Relaxed point defects in Cu2ZnSnSe4 (I-4)

Each is one defect in a periodic cell, named by the atoms that it adds and removes. Nearby atoms may have rearranged, and its site needn't be the most stable one. Unless it was free, the lattice is the bulk crystal's, which may come from another functional.

One Zn vacancy (Cu12Se24Sn6Zn5, charge -2), loosely relaxed in r2SCAN:
47
Lattice="2.8493 -8.5479 -5.6914 2.8493 8.5479 -5.6914 8.5479 -2.8493 5.6914" pbc="T T T"
Cu 5.706 0.002 -11.352
Cu 5.797 -2.811 -8.467
Sn 8.502 -0.086 -8.492
Cu 5.613 2.799 -8.482
Se 4.323 -4.164 -7.055
Se 6.996 -1.388 -6.978
Se 4.376 1.422 -6.978
Cu 8.466 -2.806 -5.774
Cu 2.9 2.83 -5.765
Zn 5.714 -5.696 -5.693
Zn 11.36 0.006 -5.689
Zn 5.707 5.66 -5.697
Cu 2.885 -2.802 -5.628
Cu 8.527 2.791 -5.623
Se 4.285 -1.32 -4.402
Se 7.113 1.306 -4.418
Se 4.206 -7.073 -4.304
Se 7.207 -4.311 -4.321
Se 12.907 -4.316 -4.288
Se 9.849 -1.383 -4.34
Se 4.179 4.323 -4.307
Sn 5.615 -2.822 -2.896
Cu 2.894 -0.093 -2.896
Cu 8.502 0.068 -2.904
Sn 5.77 2.806 -2.907
Cu 8.543 -5.693 -2.844
Sn 11.434 -2.752 -2.804
Sn 11.406 2.835 -2.842
Cu 8.537 5.691 -2.843
Se 9.92 -10.064 -1.365
Se 7.161 -7.039 -1.39
Se 4.233 -4.402 -1.369
Se 9.942 -4.362 -1.388
Se 1.481 -1.333 -1.363
Se 7.171 -1.35 -1.403
Se 4.221 1.346 -1.399
Se 9.908 1.339 -1.372
Se 7.156 4.374 -1.355
Zn 8.552 -2.855 -0.033
Cu 5.713 0.01 -0.038
Zn 8.56 2.882 0.008
Se 4.378 -1.476 1.339
Se 10.079 -1.482 1.349
Se 10.07 -7.184 1.36
Se 7.044 -4.235 1.365
Se 7.04 1.469 1.365
Sn 8.574 -0.009 2.843

One Sn vacancy (Cu12Se24Sn5Zn6, charge -4), relaxed in r2SCAN:
47
Lattice="2.8493 -8.5479 -5.6914 2.8493 8.5479 -5.6914 8.5479 -2.8493 5.6914" pbc="T T T"
Cu 5.799 -2.949 -8.595
Sn 8.559 -0.049 -8.544
Cu 5.679 2.845 -8.483
Se 7.07 -1.53 -7.062
Se 4.351 -4.177 -7.034
Se 4.292 1.523 -7.003
Zn 5.791 -5.85 -5.788
Cu 8.67 -2.881 -5.762
Cu 2.864 -2.833 -5.693
Zn 11.378 -0.014 -5.701
Cu 2.855 8.524 -5.689
Zn 5.871 0.092 -5.608
Cu 8.507 2.736 -5.619
Cu 2.882 2.983 -5.625
Zn 5.532 5.638 -5.587
Se 7.213 -4.306 -4.374
Se 4.176 -7.072 -4.295
Se 12.944 -4.385 -4.312
Se 4.201 -1.346 -4.34
Se 9.855 -1.348 -4.296
Se 7.097 1.491 -4.209
Se 4.307 4.206 -4.212
Cu 8.572 -5.694 -2.9
Sn 5.667 -2.885 -2.86
Sn 11.457 -2.822 -2.895
Cu 8.434 0.077 -2.896
Cu 2.935 0.078 -2.788
Sn 11.35 2.845 -2.795
Cu 8.443 5.616 -2.76
Se 4.339 1.462 -1.498
Se 7.05 4.232 -1.475
Se 9.905 -10.091 -1.385
Se 7.19 -7.018 -1.4
Se 9.931 -4.334 -1.402
Se 1.503 -1.305 -1.416
Se 7.137 -1.341 -1.378
Se 9.867 1.31 -1.361
Se 4.217 -4.366 -1.32
Cu 5.561 0.05 -0.071
Zn 8.465 2.981 -0.1
Zn 8.531 -2.828 -0.003
Se 7.035 1.441 1.327
Se 10.05 -7.167 1.37
Se 7.025 -4.233 1.359
Se 4.374 -1.505 1.354
Se 10.066 -1.457 1.354
Sn 8.559 0.025 2.856

One Sn vacancy (Cu12Se24Sn5Zn6, charge -2, atomic moments summing to 1.6 μB), relaxed in r2SCAN:
47
Lattice="2.8493 -8.5479 -5.6914 2.8493 8.5479 -5.6914 8.5479 -2.8493 5.6914" pbc="T T T"
Cu 5.752 -2.919 -8.6
Sn 8.541 -0.018 -8.549
Cu 5.695 2.833 -8.498
Se 7.064 -1.515 -7.06
Se 4.345 -4.179 -7.043
Se 4.3 1.527 -7.013
Zn 5.795 -5.827 -5.8
Cu 8.642 -2.872 -5.788
Cu 2.866 -2.841 -5.681
Zn 11.387 0.001 -5.693
Zn 5.824 0.095 -5.592
Cu 8.509 2.755 -5.644
Cu 2.869 2.96 -5.617
Zn 5.578 5.615 -5.583
Se 7.218 -4.31 -4.381
Se 4.183 -7.061 -4.326
Se 12.934 -4.357 -4.327
Se 4.195 -1.354 -4.322
Se 9.854 -1.369 -4.317
Se 7.151 1.477 -4.218
Se 4.257 4.219 -4.214
Cu 8.553 -5.693 -2.898
Sn 5.684 -2.88 -2.863
Sn 11.435 -2.837 -2.858
Cu 8.482 0.055 -2.911
Cu 2.914 0.071 -2.758
Sn 11.377 2.842 -2.808
Cu 8.446 5.621 -2.764
Se 4.344 1.419 -1.488
Se 7.04 4.251 -1.491
Se 9.907 -10.07 -1.391
Se 7.18 -7.015 -1.39
Se 9.926 -4.359 -1.386
Se 1.503 -1.322 -1.378
Se 7.164 -1.348 -1.373
Se 9.883 1.321 -1.353
Se 4.224 -4.364 -1.335
Cu 5.599 0.019 -0.073
Zn 8.463 2.981 -0.108
Zn 8.539 -2.852 0.016
Cu 11.393 5.687 -0.013
Se 7.032 1.464 1.326
Se 10.059 -7.173 1.378
Se 7.019 -4.235 1.387
Se 4.368 -1.487 1.354
Se 10.062 -1.474 1.374
Sn 8.551 0.034 2.843

One Sn vacancy (Cu12Se24Sn5Zn6, charge -3, atomic moments summing to 0.8 μB), relaxed in r2SCAN:
47
Lattice="2.8493 -8.5479 -5.6914 2.8493 8.5479 -5.6914 8.5479 -2.8493 5.6914" pbc="T T T"
Cu 5.766 -2.941 -8.578
Sn 8.554 -0.039 -8.547
Cu 5.687 2.844 -8.491
Se 7.075 -1.53 -7.055
Se 4.349 -4.186 -7.025
Se 4.296 1.522 -7.013
Zn 5.803 -5.857 -5.785
Cu 8.669 -2.887 -5.771
Cu 2.863 -2.836 -5.688
Zn 11.388 -0.006 -5.7
Cu 2.855 8.527 -5.696
Zn 5.846 0.086 -5.606
Cu 8.503 2.743 -5.638
Cu 2.872 2.968 -5.633
Zn 5.563 5.631 -5.591
Se 7.218 -4.311 -4.376
Se 4.179 -7.069 -4.302
Se 12.949 -4.372 -4.308
Se 4.197 -1.351 -4.332
Se 9.853 -1.356 -4.307
Se 7.128 1.479 -4.219
Se 4.265 4.221 -4.23
Cu 8.563 -5.698 -2.901
Sn 5.682 -2.88 -2.868
Sn 11.439 -2.834 -2.871
Cu 8.465 0.06 -2.89
Cu 2.931 0.075 -2.779
Sn 11.361 2.85 -2.8
Cu 8.447 5.621 -2.769
Se 4.347 1.469 -1.52
Se 7.059 4.237 -1.485
Se 9.906 -10.088 -1.384
Se 7.187 -7.019 -1.395
Se 9.921 -4.346 -1.391
Se 1.508 -1.311 -1.399
Se 7.136 -1.334 -1.373
Se 9.868 1.321 -1.352
Se 4.223 -4.36 -1.332
Cu 5.555 0.054 -0.079
Zn 8.46 2.989 -0.086
Zn 8.527 -2.832 0.006
Se 7.033 1.445 1.324
Se 10.053 -7.167 1.376
Se 7.022 -4.233 1.368
Se 4.375 -1.497 1.354
Se 10.062 -1.464 1.365
Sn 8.552 0.028 2.856

One Sn vacancy (Cu12Se24Sn5Zn6, charge -1, atomic moments summing to 0.8 μB), relaxed in r2SCAN:
47
Lattice="2.8493 -8.5479 -5.6914 2.8493 8.5479 -5.6914 8.5479 -2.8493 5.6914" pbc="T T T"
Cu 5.741 -2.921 -8.591
Sn 8.54 -0.012 -8.542
Cu 5.696 2.835 -8.504
Se 7.069 -1.526 -7.06
Se 4.349 -4.181 -7.039
Se 4.305 1.532 -7.015
Zn 5.795 -5.834 -5.788
Cu 8.638 -2.879 -5.788
Cu 2.864 -2.844 -5.685
Zn 11.39 0.006 -5.684
Cu 8.494 2.744 -5.655
Zn 5.824 0.093 -5.589
Cu 2.872 2.96 -5.628
Zn 5.59 5.62 -5.589
Se 7.219 -4.313 -4.382
Se 4.181 -7.063 -4.325
Se 12.944 -4.351 -4.32
Se 4.197 -1.356 -4.329
Se 9.851 -1.375 -4.322
Se 7.161 1.473 -4.212
Se 4.245 4.229 -4.225
Cu 8.544 -5.699 -2.902
Sn 5.686 -2.874 -2.862
Cu 8.503 0.049 -2.908
Sn 11.427 -2.841 -2.841
Cu 2.915 0.075 -2.773
Sn 11.38 2.846 -2.807
Cu 8.446 5.615 -2.776
Se 4.342 1.411 -1.493
Se 7.043 4.254 -1.496
Se 9.902 -10.071 -1.388
Se 7.18 -7.012 -1.385
Se 9.918 -4.366 -1.384
Se 1.509 -1.31 -1.376
Se 7.167 -1.334 -1.378
Se 4.226 -4.365 -1.34
Se 9.88 1.328 -1.349
Cu 5.599 0.018 -0.073
Zn 8.465 2.99 -0.094
Zn 8.53 -2.855 0.021
Cu 11.389 5.686 -0.018
Se 7.034 1.469 1.326
Se 10.062 -7.168 1.383
Se 7.009 -4.241 1.386
Se 4.371 -1.483 1.356
Se 10.062 -1.472 1.367
Sn 8.552 0.031 2.851

One interstitial Se atom (Cu12Se25Sn6Zn6, charge -2), loosely relaxed in r2SCAN:
49
Lattice="2.8493 -8.5479 -5.6914 2.8493 8.5479 -5.6914 8.5479 -2.8493 5.6914" pbc="T T T"
Cu 5.692 -0.111 -11.273
Cu 5.778 -2.955 -8.562
Se 4.469 1.497 -7.255
Se 7.103 -1.552 -7.082
Se 4.59 -4.132 -6.883
Cu 3.028 2.791 -5.882
Cu 8.567 -2.93 -5.732
Cu 2.99 -2.788 -5.684
Zn 5.707 -0.002 -5.745
Zn 5.82 -5.726 -5.64
Zn 11.318 -0.2 -5.636
Se 4.256 -7.14 -4.361
Se 7.201 1.39 -4.354
Se 4.213 4.31 -4.435
Se 12.895 -4.473 -4.3
Se 4.175 -1.268 -4.287
Se 7.378 -4.442 -4.239
Se 9.783 -1.443 -4.237
Cu 2.938 -5.641 -3.011
Sn 5.763 -2.852 -3.013
Sn 11.425 -2.908 -2.878
Sn 11.394 2.791 -2.901
Sn 5.652 2.851 -2.866
Sn 5.753 -8.579 -2.841
Cu 2.71 -0.069 -2.823
Cu 8.473 0.02 -2.816
Cu 8.711 -5.936 -2.657
Sn 10.704 -7.772 -2.047
Se 7.196 4.485 -1.584
Se 4.257 -4.328 -1.474
Se 4.078 1.327 -1.514
Se 9.98 -4.392 -1.369
Se 1.42 -1.379 -1.363
Se 7.121 -1.379 -1.396
Se 9.912 1.327 -1.385
Se 7.128 -7.079 -1.256
Se 9.866 -10.248 -1.224
Cu 5.553 -0.004 -0.202
Zn 2.898 -2.848 -0.071
Zn 8.477 2.948 -0.13
Cu 5.645 -5.629 0.002
Zn 8.629 -2.822 -0.046
Se 6.582 1.878 0.898
Se 10.353 -1.658 1.143
Se 10.054 -7.183 1.251
Se 7.097 -4.211 1.301
Se 4.402 -1.45 1.284
Se 8.522 0.091 1.256
Cu 5.816 -2.767 2.714

One interstitial Se atom (Cu12Se25Sn6Zn6, charge -1, atomic moments summing to 0.8 μB), loosely relaxed in r2SCAN:
49
Lattice="2.8493 -8.5479 -5.6914 2.8493 8.5479 -5.6914 8.5479 -2.8493 5.6914" pbc="T T T"
Cu 5.695 -0.061 -11.314
Cu 5.723 -2.914 -8.576
Sn 8.582 -0.051 -8.532
Se 4.475 1.492 -7.244
Se 7.09 -1.568 -7.071
Se 4.536 -4.155 -6.925
Cu 3.037 2.795 -5.881
Cu 8.555 -2.939 -5.714
Cu 2.953 -2.844 -5.681
Zn 5.703 -0.013 -5.735
Zn 5.814 -5.726 -5.625
Zn 11.293 -0.168 -5.579
Se 4.258 -7.132 -4.355
Se 7.212 1.382 -4.36
Se 4.187 4.316 -4.418
Se 12.89 -4.424 -4.344
Se 4.18 -1.317 -4.3
Se 7.358 -4.443 -4.215
Se 9.769 -1.452 -4.223
Cu 2.952 -5.649 -2.985
Sn 5.75 -2.857 -2.968
Sn 11.426 -2.896 -2.87
Sn 5.679 2.872 -2.897
Cu 2.761 -0.07 -2.825
Cu 8.475 0.025 -2.799
Cu 8.747 -5.976 -2.684
Sn 10.736 -7.786 -2.139
Se 7.198 4.485 -1.561
Se 4.102 1.369 -1.527
Se 9.983 -4.404 -1.377
Se 4.248 -4.332 -1.442
Se 1.429 -1.358 -1.375
Se 7.124 -1.375 -1.385
Se 9.944 1.339 -1.402
Se 7.135 -7.094 -1.271
Se 9.881 -10.139 -1.232
Cu 5.517 -0.019 -0.22
Zn 2.867 -2.852 -0.056
Zn 8.491 2.931 -0.14
Cu 5.669 -5.64 -0.002
Zn 8.629 -2.838 -0.047
Se 6.587 1.834 0.886
Se 10.385 -1.688 1.128
Se 8.572 0.039 1.239
Se 10.049 -7.192 1.298
Se 7.082 -4.188 1.31
Se 4.387 -1.454 1.291
Sn 8.543 -5.719 2.786
Cu 5.81 -2.737 2.752

One interstitial Zn atom (Cu12Se24Sn6Zn7, charge +1, atomic moments summing to 0.7 μB), loosely relaxed in r2SCAN:
49
Lattice="2.8493 -8.5479 -5.6914 2.8493 8.5479 -5.6914 8.5479 -2.8493 5.6914" pbc="T T T"
Cu 5.72 -2.833 -8.601
Sn 8.219 0.004 -8.56
Cu 5.651 2.859 -8.556
Se 4.355 1.503 -7.079
Se 4.453 -4.089 -7.022
Se 6.963 -1.635 -6.96
Zn 5.61 5.563 -5.858
Zn 5.788 -5.663 -5.709
Cu 8.542 -2.893 -5.664
Cu 2.903 -2.84 -5.696
Zn 5.652 -0.031 -5.667
Cu 2.883 2.843 -5.736
Cu 8.483 2.92 -5.607
Cu 2.937 8.466 -5.649
Zn 11.387 -0.015 -5.544
Se 4.065 -6.917 -4.482
Se 12.918 -4.325 -4.362
Se 7.231 1.326 -4.35
Se 7.305 -4.4 -4.27
Se 4.192 -1.41 -4.274
Se 9.854 -1.413 -4.298
Se 4.182 4.305 -4.346
Zn 8.528 -8.551 -2.944
Sn 5.757 -2.88 -2.853
Sn 5.731 2.835 -2.882
Cu 8.624 -5.852 -2.836
Sn 11.403 -2.875 -2.837
Cu 2.919 -0.006 -2.812
Cu 8.537 -0.018 -2.831
Se 9.909 -9.998 -1.416
Se 7.174 -7.099 -1.357
Se 4.246 -4.422 -1.423
Se 9.943 -4.425 -1.379
Se 1.479 -1.327 -1.412
Se 4.28 1.331 -1.357
Se 9.94 1.318 -1.405
Se 7.166 4.419 -1.42
Se 7.192 -1.343 -1.348
Zn 8.645 2.963 -0.187
Zn 8.578 -2.885 -0.041
Cu 5.734 -0.009 0.076
Se 10.085 -7.14 1.349
Se 10.2 -1.578 1.279
Se 4.231 -1.487 1.292
Se 7.219 1.451 1.339
Se 7.018 -4.175 1.353
Sn 8.532 -5.681 2.794
Cu 5.663 -2.761 2.792
Sn 8.867 -0.029 2.85

One interstitial Sn atom (Cu12Se24Sn7Zn6, charge +2), loosely relaxed in r2SCAN:
49
Lattice="2.8493 -8.5479 -5.6914 2.8493 8.5479 -5.6914 8.5479 -2.8493 5.6914" pbc="T T T"
Cu 5.735 -0.01 -11.308
Cu 5.689 -2.824 -8.498
Cu 5.628 2.872 -8.468
Sn 8.403 0.117 -8.425
Se 4.374 -4.124 -6.978
Se 7.041 -1.517 -7.009
Se 4.304 1.523 -7.015
Zn 5.579 5.646 -5.769
Cu 2.852 -2.844 -5.659
Zn 5.652 -0.008 -5.662
Cu 2.842 2.843 -5.664
Cu 8.492 2.778 -5.749
Zn 5.697 -5.71 -5.632
Cu 8.521 -2.789 -5.629
Zn 11.334 0.024 -5.6
Se 4.104 -6.989 -4.27
Se 7.204 -4.304 -4.318
Se 12.931 -4.314 -4.29
Se 4.135 -1.357 -4.302
Se 9.862 -1.368 -4.271
Se 7.194 1.369 -4.335
Se 4.125 4.369 -4.332
Sn 5.622 -2.875 -2.881
Cu 8.568 0.08 -2.866
Sn 5.715 2.935 -2.933
Cu 8.493 -5.643 -2.828
Sn 11.411 -2.837 -2.823
Cu 2.847 -0.001 -2.822
Sn 11.449 2.754 -2.796
Cu 9.036 5.205 -2.376
Se 7.229 -1.373 -1.467
Se 4.213 1.457 -1.467
Se 7.203 -7.027 -1.362
Se 9.948 -4.403 -1.377
Se 1.42 -1.305 -1.401
Se 4.198 -4.365 -1.339
Se 9.904 1.327 -1.321
Se 7.117 4.413 -1.324
Se 9.964 -10.013 -1.204
Cu 6.004 0.409 -0.373
Zn 8.665 -2.91 -0.008
Zn 8.587 2.929 -0.022
Se 3.913 -1.05 1.009
Se 7.07 -4.404 1.339
Se 10.082 -7.186 1.369
Sn 6.41 -1.496 1.442
Se 10.098 -1.473 1.39
Se 7.074 1.603 1.417
Sn 8.656 0.063 2.919

One interstitial Sn atom (Cu12Se24Sn7Zn6, charge +1, atomic moments summing to 0.7 μB), loosely relaxed in r2SCAN:
49
Lattice="2.8493 -8.5479 -5.6914 2.8493 8.5479 -5.6914 8.5479 -2.8493 5.6914" pbc="T T T"
Cu 5.748 -0.031 -11.285
Cu 5.688 -2.84 -8.504
Cu 5.658 2.887 -8.483
Sn 8.405 0.127 -8.412
Se 4.397 -4.117 -6.966
Se 7.024 -1.517 -7.013
Se 4.327 1.531 -7.047
Zn 5.599 5.649 -5.751
Cu 2.864 -2.846 -5.656
Zn 5.64 -0.007 -5.663
Cu 2.851 2.841 -5.692
Cu 8.5 2.796 -5.726
Zn 5.712 -5.692 -5.641
Cu 8.505 -2.786 -5.633
Zn 11.322 -0.001 -5.588
Se 4.12 -6.983 -4.28
Se 7.226 -4.32 -4.307
Se 12.923 -4.335 -4.285
Se 9.837 -1.37 -4.253
Se 4.121 -1.34 -4.296
Se 7.186 1.371 -4.335
Se 4.12 4.366 -4.343
Sn 5.627 -2.878 -2.906
Cu 8.548 0.079 -2.857
Sn 5.691 2.929 -2.924
Cu 8.492 -5.648 -2.808
Sn 11.41 -2.846 -2.826
Cu 2.833 -0.014 -2.807
Sn 11.454 2.741 -2.798
Cu 9.026 5.217 -2.383
Se 7.219 -1.378 -1.467
Se 4.188 1.44 -1.471
Se 9.952 -4.417 -1.38
Se 1.429 -1.32 -1.384
Se 7.098 4.44 -1.357
Se 7.206 -7.019 -1.341
Se 4.204 -4.359 -1.333
Se 9.89 1.329 -1.321
Se 9.919 -10.071 -1.131
Cu 5.98 0.392 -0.379
Zn 8.682 -2.898 -0.022
Zn 8.562 2.953 -0.047
Se 3.94 -1.068 1.056
Se 10.165 -1.533 1.343
Se 6.999 1.701 1.338
Se 10.089 -7.199 1.356
Se 7.087 -4.385 1.351
Sn 6.484 -1.445 1.492
Sn 8.644 0.069 2.876

Se in place of one Cu atom (Cu11Se25Sn6Zn6, charge +1), loosely relaxed in r2SCAN:
48
Lattice="2.8493 -8.5479 -5.6914 2.8493 8.5479 -5.6914 8.5479 -2.8493 5.6914" pbc="T T T"
Cu 5.711 -2.87 -8.56
Se 5.06 3.376 -8.219
Se 4.386 -4.226 -7.083
Se 7.099 -1.53 -7.109
Se 4.097 1.381 -6.838
Cu 3.004 -2.751 -5.85
Zn 11.329 -0.108 -5.796
Zn 5.742 -5.771 -5.706
Cu 8.56 -2.847 -5.715
Zn 5.807 -0.039 -5.699
Zn 5.699 5.743 -5.631
Se 7.259 -4.354 -4.368
Se 12.945 -4.349 -4.359
Se 4.264 -7.118 -4.348
Se 4.221 -1.364 -4.336
Se 9.865 -1.377 -4.326
Se 7.255 1.371 -4.341
Se 4.194 4.302 -4.337
Sn 5.728 -8.576 -2.916
Cu 8.565 -5.723 -2.864
Sn 11.381 -2.907 -2.918
Sn 5.779 -2.846 -2.915
Sn 5.717 2.834 -2.857
Cu 2.885 -0.028 -2.833
Cu 8.541 -0.011 -2.835
Sn 11.383 2.859 -2.805
Cu 8.558 5.686 -2.806
Se 7.181 -7.061 -1.414
Se 9.905 -4.363 -1.393
Se 1.514 -1.343 -1.372
Se 7.191 -1.346 -1.372
Se 4.269 1.296 -1.392
Se 9.903 1.307 -1.362
Se 7.174 4.357 -1.369
Se 9.953 -10.121 -1.339
Se 4.347 -4.294 -1.253
Cu 5.789 -5.736 0.001
Zn 8.522 -2.868 0.02
Cu 0.089 -0.025 0.02
Cu 5.726 -0.019 -0.007
Zn 8.541 2.844 -0.014
Cu 11.24 0.021 0.139
Se 9.93 -6.937 1.044
Se 6.999 -4.215 1.39
Se 4.438 -1.504 1.376
Se 10.011 -1.528 1.438
Se 7.041 1.457 1.36
Sn 8.521 -0.008 2.875

Cu in place of one Se atom (Cu13Se23Sn6Zn6, charge -1), relaxed in r2SCAN:
48
Lattice="2.8493 -8.5479 -5.6914 2.8493 8.5479 -5.6914 8.5479 -2.8493 5.6914" pbc="T T T"
Cu 5.864 -2.749 -8.609
Cu 5.462 3.024 -8.136
Se 4.438 -4.103 -7.264
Se 7.139 -1.424 -7.071
Se 4.262 1.464 -6.9
Zn 5.655 -5.623 -5.798
Cu 2.924 -2.966 -5.74
Cu 8.534 -2.8 -5.649
Zn 5.722 -0.074 -5.627
Cu 8.619 2.782 -5.636
Cu 3.852 -6.78 -4.357
Se 4.237 4.336 -4.362
Se 7.171 -4.345 -4.319
Se 12.956 -4.24 -4.304
Se 4.139 -1.431 -4.3
Se 9.91 -1.367 -4.267
Se 7.219 1.353 -4.287
Sn 5.489 -8.239 -3.012
Cu 8.39 5.626 -2.957
Cu 8.496 -5.738 -2.804
Sn 5.669 -2.867 -2.797
Sn 11.375 -2.878 -2.766
Cu 2.816 -0.01 -2.84
Cu 8.59 0.043 -2.77
Sn 5.701 2.859 -2.835
Se 9.855 -10.13 -1.621
Se 7.169 -1.327 -1.36
Se 4.198 1.334 -1.367
Se 9.941 1.434 -1.358
Se 7.198 -7.114 -1.316
Se 9.908 -4.442 -1.3
Se 1.463 -1.243 -1.298
Se 7.135 4.396 -1.334
Se 4.244 -4.353 -1.236
Cu 11.2 5.677 -0.184
Zn 8.662 -8.693 -0.041
Zn 8.466 -2.895 0.044
Zn 2.866 -2.708 0.028
Cu 5.687 0.011 0.018
Cu 11.321 0.078 0.029
Zn 8.576 2.887 -0.013
Se 10.806 -7.935 0.996
Se 10.059 -1.493 1.332
Se 7.013 -4.241 1.409
Se 4.273 -1.339 1.43
Se 7.032 1.522 1.357
Sn 8.809 -5.837 2.668
Sn 8.564 0.011 2.78

Cu in place of one Se atom (Cu13Se23Sn6Zn6, charge -3), relaxed in r2SCAN:
48
Lattice="2.8493 -8.5479 -5.6914 2.8493 8.5479 -5.6914 8.5479 -2.8493 5.6914" pbc="T T T"
Cu 5.936 -2.784 -8.625
Cu 5.482 3.006 -8.202
Se 4.526 -4.018 -7.21
Se 7.16 -1.473 -7.064
Se 4.294 1.461 -6.936
Zn 5.605 -5.604 -5.712
Cu 2.974 -2.936 -5.701
Zn 11.484 -0.163 -5.75
Cu 8.586 -2.794 -5.629
Zn 5.764 -0.08 -5.648
Cu 3.843 -6.807 -4.414
Se 7.331 1.283 -4.374
Se 4.241 4.34 -4.4
Se 7.217 -4.328 -4.302
Se 13.006 -4.278 -4.279
Se 4.14 -1.357 -4.28
Se 9.897 -1.309 -4.236
Sn 5.45 -8.231 -3.003
Cu 8.338 5.63 -2.994
Cu 8.544 -5.695 -2.8
Sn 11.373 -2.893 -2.788
Sn 5.684 -2.846 -2.804
Cu 2.818 0.038 -2.812
Sn 5.716 2.766 -2.827
Cu 8.547 0.033 -2.745
Se 9.773 -10.19 -1.61
Se 7.233 -7.103 -1.36
Se 1.424 -1.278 -1.367
Se 9.908 -4.44 -1.253
Se 4.224 -4.347 -1.265
Se 7.163 -1.31 -1.31
Se 9.899 1.413 -1.329
Se 7.174 4.416 -1.324
Se 4.077 1.348 -1.248
Cu 11.149 5.613 -0.23
Cu 5.78 -5.746 -0.019
Zn 2.819 -2.709 -0.001
Cu 5.67 0.046 0.036
Cu 11.341 0.058 0.019
Zn 8.581 2.916 0.005
Zn 8.476 -2.884 0.082
Se 10.793 -7.935 0.931
Se 10.069 -1.485 1.338
Se 6.99 -4.244 1.401
Se 4.23 -1.346 1.408
Se 7.027 1.557 1.358
Sn 8.743 -5.906 2.657
Sn 8.57 0.043 2.867

Cu in place of one Sn atom (Cu13Se24Sn5Zn6, charge -3), relaxed in r2SCAN:
48
Lattice="2.8493 -8.5479 -5.6914 2.8493 8.5479 -5.6914 8.5479 -2.8493 5.6914" pbc="T T T"
Cu 5.781 -2.923 -8.584
Sn 8.56 -0.039 -8.544
Cu 5.698 2.845 -8.507
Se 7.068 -1.525 -7.061
Se 4.352 -4.174 -7.045
Se 4.315 1.518 -7.028
Zn 5.772 -5.801 -5.772
Cu 8.621 -2.874 -5.744
Cu 2.868 -2.839 -5.693
Zn 11.39 -0.018 -5.697
Cu 2.885 2.923 -5.657
Cu 2.856 8.523 -5.691
Zn 5.823 0.08 -5.629
Cu 8.529 2.78 -5.643
Zn 5.588 5.625 -5.604
Se 7.216 -4.318 -4.363
Se 4.186 -7.077 -4.312
Se 12.926 -4.379 -4.33
Se 9.863 -1.365 -4.308
Se 4.199 -1.348 -4.341
Se 7.136 1.468 -4.241
Se 4.277 4.213 -4.236
Cu 8.565 -5.702 -2.883
Sn 5.679 -2.874 -2.86
Sn 11.443 -2.84 -2.883
Cu 8.467 0.049 -2.875
Cu 2.908 0.05 -2.81
Cu 5.708 2.83 -2.839
Sn 11.372 2.841 -2.806
Cu 8.466 5.633 -2.785
Se 4.314 1.421 -1.461
Se 7.067 4.26 -1.452
Se 9.908 -10.095 -1.38
Se 7.19 -7.027 -1.387
Se 9.927 -4.35 -1.392
Se 1.509 -1.324 -1.39
Se 7.154 -1.342 -1.374
Se 9.885 1.309 -1.362
Se 4.226 -4.37 -1.335
Zn 8.471 2.93 -0.089
Zn 8.541 -2.839 0
Cu 5.616 0.028 -0.049
Se 7.034 1.444 1.337
Se 10.062 -7.172 1.365
Se 7.03 -4.232 1.368
Se 4.372 -1.505 1.353
Se 10.074 -1.465 1.354
Sn 8.561 0.01 2.856

Cu in place of one Sn atom (Cu13Se24Sn5Zn6, charge -2, atomic moments summing to 0.9 μB), relaxed in r2SCAN:
48
Lattice="2.8493 -8.5479 -5.6914 2.8493 8.5479 -5.6914 8.5479 -2.8493 5.6914" pbc="T T T"
Cu 5.763 -2.935 -8.583
Sn 8.556 -0.029 -8.545
Cu 5.7 2.843 -8.511
Se 7.071 -1.528 -7.064
Se 4.35 -4.188 -7.043
Se 4.308 1.524 -7.036
Zn 5.774 -5.801 -5.751
Cu 8.618 -2.879 -5.752
Cu 2.867 -2.843 -5.697
Zn 11.397 -0.008 -5.692
Cu 8.525 2.777 -5.655
Cu 2.878 2.919 -5.65
Cu 2.855 8.524 -5.695
Zn 5.797 0.071 -5.639
Zn 5.627 5.63 -5.624
Se 7.22 -4.318 -4.36
Se 4.184 -7.077 -4.313
Se 12.933 -4.373 -4.326
Se 4.195 -1.355 -4.337
Se 9.86 -1.368 -4.318
Se 4.289 4.21 -4.251
Se 7.123 1.482 -4.25
Cu 8.554 -5.705 -2.877
Sn 5.689 -2.868 -2.866
Sn 11.43 -2.847 -2.864
Cu 8.481 0.058 -2.887
Cu 2.904 0.04 -2.807
Cu 5.703 2.838 -2.836
Sn 11.38 2.844 -2.813
Cu 8.482 5.638 -2.801
Se 4.306 1.419 -1.464
Se 7.091 4.267 -1.455
Se 9.911 -10.089 -1.377
Se 7.184 -7.03 -1.38
Se 4.237 -4.371 -1.351
Se 9.921 -4.355 -1.385
Se 1.505 -1.332 -1.378
Se 7.155 -1.329 -1.38
Se 9.889 1.319 -1.357
Cu 5.618 0.025 -0.051
Zn 8.468 2.92 -0.058
Zn 8.538 -2.836 0.004
Se 7.027 1.441 1.349
Se 10.066 -7.169 1.369
Se 7.03 -4.235 1.37
Se 4.375 -1.494 1.357
Se 10.071 -1.472 1.366
Sn 8.555 0.007 2.856
